Relaxed crystal structures

LiZrSe2 (P-3m1), relaxed in r2SCAN+rVV10:
{"group": "P-3m1", "cell": {"a": 3.726, "c": 6.623}, "sites": [["Li", "1a", 0, 0, 0], ["Zr", "1b", 0, 0, 0.5], ["Se", "2d", "1/3", "2/3", 0.2475]]}

NaZrS2 (R-3m), relaxed in r2SCAN+rVV10:
{"group": "R-3m", "cell": {"a": 3.662, "c": 20.183}, "sites": [["Na", "3a", 0, 0, 0], ["Zr", "3b", 0, 0, 0.5], ["S", "6c", 0, 0, 0.2426]]}

KHfS2 (R-3m), relaxed in r2SCAN+rVV10:
{"group": "R-3m", "cell": {"a": 3.688, "c": 22.035}, "sites": [["K", "3a", 0, 0, 0], ["Hf", "3b", 0, 0, 0.5], ["S", "6c", 0, 0, 0.2335]]}

RbHfS2 (P63/mmc), relaxed in r2SCAN+rVV10:
{"group": "P6_3/mmc", "cell": {"a": 3.705, "c": 15.334}, "sites": [["Rb", "2d", "1/3", "2/3", 0.75], ["Hf", "2a", 0, 0, 0], ["S", "4f", "1/3", "2/3", 0.0953]]}

LiHfS2 (R-3m), relaxed in r2SCAN+rVV10:
{"group": "R-3m", "cell": {"a": 3.56, "c": 18.611}, "sites": [["Li", "3a", 0, 0, 0], ["Hf", "3b", 0, 0, 0.5], ["S", "6c", 0, 0, 0.2495]]}

KHfS2 (R-3m), relaxed in PBE:
{"group": "R-3m", "cell": {"a": 3.718, "c": 22.324}, "sites": [["K", "3a", 0, 0, 0], ["Hf", "3b", 0, 0, 0.5], ["S", "6c", 0, 0, 0.2329]]}

KHfS2 (P63/mmc), relaxed in PBE:
{"group": "P6_3/mmc", "cell": {"a": 3.647, "c": 15.319}, "sites": [["K", "2a", 0, 0, 0], ["Hf", "2d", "1/3", "2/3", 0.75], ["S", "4f", "1/3", "2/3", 0.1488]]}

LiHfS2 (P-3m1), relaxed in r2SCAN+rVV10:
{"group": "P-3m1", "cell": {"a": 3.534, "c": 6.319}, "sites": [["Li", "1a", 0, 0, 0], ["Hf", "1b", 0, 0, 0.5], ["S", "2d", "1/3", "2/3", 0.2531]]}

CsHfS2 (R-3m), relaxed in PBE:
{"group": "R-3m", "cell": {"a": 3.782, "c": 24.186}, "sites": [["Cs", "3a", 0, 0, 0], ["Hf", "3b", 0, 0, 0.5], ["S", "6c", 0, 0, 0.2264]]}

NaHfS2 (R-3m), relaxed in r2SCAN+rVV10:
{"group": "R-3m", "cell": {"a": 3.623, "c": 20.12}, "sites": [["Na", "3a", 0, 0, 0], ["Hf", "3b", 0, 0, 0.5], ["S", "6c", 0, 0, 0.2416]]}
